Relaxed crystal structures

NbS2 (P63/mmc), relaxed in r2SCAN:
{"group": "P6_3/mmc", "cell": {"a": 3.353, "c": 12.645}, "sites": [["Nb", "2b", 0, 0, 0.25], ["S", "4f", "1/3", "2/3", 0.1269]]}

TiNbS4 (P2/m), relaxed in r2SCAN:
{"group": "P2/m", "cell": {"a": 5.903, "b": 3.396, "c": 6.061, "beta": 90.19}, "sites": [["Ti", "1a", 0, 0, 0], ["Nb", "1e", 0.5, 0.5, 0], ["S", "2m", 0.3291, 0, 0.2452], ["S", "2n", 0.8376, 0.5, 0.2392]]}

ZrTiNb2S8 (C2/m), relaxed in r2SCAN:
{"group": "C2/m", "cell": {"a": 12.053, "b": 6.92, "c": 6.073, "beta": 90.29}, "sites": [["Zr", "2a", 0, 0, 0], ["Ti", "2b", 0, 0.5, 0], ["Nb", "4e", 0.25, 0.25, 0], ["S", "4i", 0.171, 0, 0.2483], ["S", "4i", 0.335, 0, 0.7599], ["S", "8j", 0.0845, 0.2596, 0.7575]]}

Ti2Nb2S7 (P3m1), relaxed in r2SCAN:
{"group": "P3m1", "cell": {"a": 3.382, "c": 21.819}, "sites": [["S", "1b", "1/3", "2/3", 0], ["Ti", "1a", 0, 0, 0.0748], ["Ti", "1a", 0, 0, 0.9253], ["S", "1c", "2/3", "1/3", 0.1371], ["S", "1c", "2/3", "1/3", 0.863], ["S", "1b", "1/3", "2/3", 0.2836], ["Nb", "1c", "2/3", "1/3", 0.3548], ["S", "1b", "1/3", "2/3", 0.4255], ["S", "1a", 0, 0, 0.5712], ["Nb", "1c", "2/3", "1/3", 0.642], ["S", "1a", 0, 0, 0.7132]]}

MgTiNb2S6 (R-3), relaxed in r2SCAN:
{"group": "R-3", "cell": {"a": 5.884, "c": 18.946}, "sites": [["Ti", "3a", 0, 0, 0], ["Mg", "3b", 0, 0, 0.5], ["Nb", "6c", 0, 0, 0.3306], ["S", "18f", 0.3256, -0.0014, 0.0804]]}

MgNb3S6 (R-3), relaxed in r2SCAN:
{"group": "R-3", "cell": {"a": 5.866, "c": 19.22}, "sites": [["Nb", "3a", 0, 0, 0], ["Mg", "3b", 0, 0, 0.5], ["Nb", "6c", 0, 0, 0.3312], ["S", "18f", 0.3318, -0.0001, 0.0811]]}

MgTiNb2S6 (Cm), relaxed in r2SCAN:
{"group": "Cm", "cell": {"a": 5.821, "b": 10.101, "c": 6.721, "beta": 106.85}, "sites": [["Ti", "2a", 0, 0, 0], ["Nb", "4b", -0.0003, 0.333, 0.0051], ["Mg", "2a", 0.1671, 0, 0.506], ["S", "2a", 0.7472, 0, 0.2413], ["S", "4b", 0.2448, 0.1656, 0.2431], ["S", "2a", 0.5853, 0, 0.7639], ["S", "4b", 0.0845, 0.1657, 0.7636]]}

MgZrNb2S6 (Cm), relaxed in r2SCAN:
{"group": "Cm", "cell": {"a": 5.93, "b": 10.262, "c": 6.72, "beta": 106.86}, "sites": [["Zr", "2a", 0, 0, 0], ["Nb", "4b", 0.0059, 0.3315, 0.01], ["Mg", "2a", 0.1654, 0, 0.5083], ["S", "2a", 0.7425, 0, 0.2511], ["S", "4b", 0.2555, 0.1698, 0.2509], ["S", "2a", 0.5759, 0, 0.7629], ["S", "4b", 0.0995, 0.1724, 0.7623]]}

MgBe2Nb2S6 (Pm), relaxed in r2SCAN:
{"group": "Pm", "cell": {"a": 5.833, "b": 3.394, "c": 9.365, "beta": 90.68}, "sites": [["Nb", "1a", 0.3333, 0, 0], ["Nb", "1b", 0.8386, 0.5, 0.0039], ["S", "1a", 0.0076, 0, 0.1699], ["S", "1b", 0.5033, 0.5, 0.1627], ["S", "1a", -0.0034, 0, 0.8357], ["S", "1b", 0.5028, 0.5, 0.8319], ["Be", "1a", 0.017, 0, 0.3981], ["Be", "1b", 0.5047, 0.5, 0.3848], ["S", "1a", 0.3519, 0, 0.4694], ["S", "1b", 0.839, 0.5, 0.4732], ["Mg", "1a", 0.6683, 0, 0.6594]]}

Be3Nb2S6 (Pm), relaxed in r2SCAN:
{"group": "Pm", "cell": {"a": 5.839, "b": 3.371, "c": 8.965, "beta": 89.6}, "sites": [["Nb", "1a", 0.6667, 0, 0], ["Nb", "1b", 0.1616, 0.5, 0.0014], ["S", "1a", -0.006, 0, 0.1726], ["S", "1b", 0.4968, 0.5, 0.1709], ["S", "1a", 0.0023, 0, 0.823], ["S", "1b", 0.4919, 0.5, 0.8129], ["Be", "1a", -0.0193, 0, 0.4136], ["Be", "1b", 0.5045, 0.5, 0.4118], ["S", "1a", 0.3243, 0, 0.485], ["S", "1b", 0.8263, 0.5, 0.4887], ["Be", "1a", 0.3196, 0, 0.7146]]}

MgBe2Nb2S6 (Pm), relaxed in r2SCAN:
{"group": "Pm", "cell": {"a": 5.846, "b": 3.402, "c": 18.582, "beta": 90.65}, "sites": [["Nb", "1a", 0.6667, 0, 0], ["Nb", "1b", 0.1738, 0.5, 0.0008], ["S", "1a", 0.0077, 0, 0.0823], ["S", "1b", 0.5065, 0.5, 0.0836], ["Be", "1a", 0.013, 0, 0.1949], ["Be", "1b", 0.5101, 0.5, 0.1966], ["S", "1a", 0.3464, 0, 0.2362], ["S", "1b", 0.8477, 0.5, 0.2313], ["Be", "1a", 0.3568, 0, 0.3511], ["Be", "1b", 0.8468, 0.5, 0.3434], ["S", "1a", 0.693, 0, 0.3864], ["S", "1b", 0.1793, 0.5, 0.3898], ["Mg", "1a", 0.0061, 0, 0.4824], ["S", "1a", 0.3325, 0, 0.5718], ["S", "1b", 0.8357, 0.5, 0.5693], ["Nb", "1a", 0.6724, 0, 0.6552], ["Nb", "1b", 0.1686, 0.5, 0.6554], ["S", "1a", 0.3422, 0, 0.7401], ["S", "1b", 0.8362, 0.5, 0.7389], ["Mg", "1b", 0.1698, 0.5, 0.8284], ["S", "1a", -0.0008, 0, 0.9158], ["S", "1b", 0.5034, 0.5, 0.9162]]}

MgBe2Nb2S6 (Pc), relaxed in r2SCAN:
{"group": "Pc", "cell": {"a": 9.34, "b": 6.764, "c": 5.871, "beta": 89.93}, "sites": [["Nb", "2a", 0.002, 0.1271, 0.6667], ["Nb", "2a", 0.0008, 0.6246, 0.6689], ["S", "2a", 0.1645, 0.1247, 0.0023], ["S", "2a", 0.167, 0.6242, -0.0009], ["S", "2a", 0.8314, 0.1251, 0.0039], ["S", "2a", 0.8351, 0.6207, -0.001], ["Be", "2a", 0.3871, 0.1284, -0.0021], ["Be", "2a", 0.392, 0.6228, 0.0021], ["S", "2a", 0.4722, 0.1201, 0.3357], ["S", "2a", 0.4688, 0.627, 0.332], ["Mg", "2a", 0.659, 0.1493, 0.6686]]}
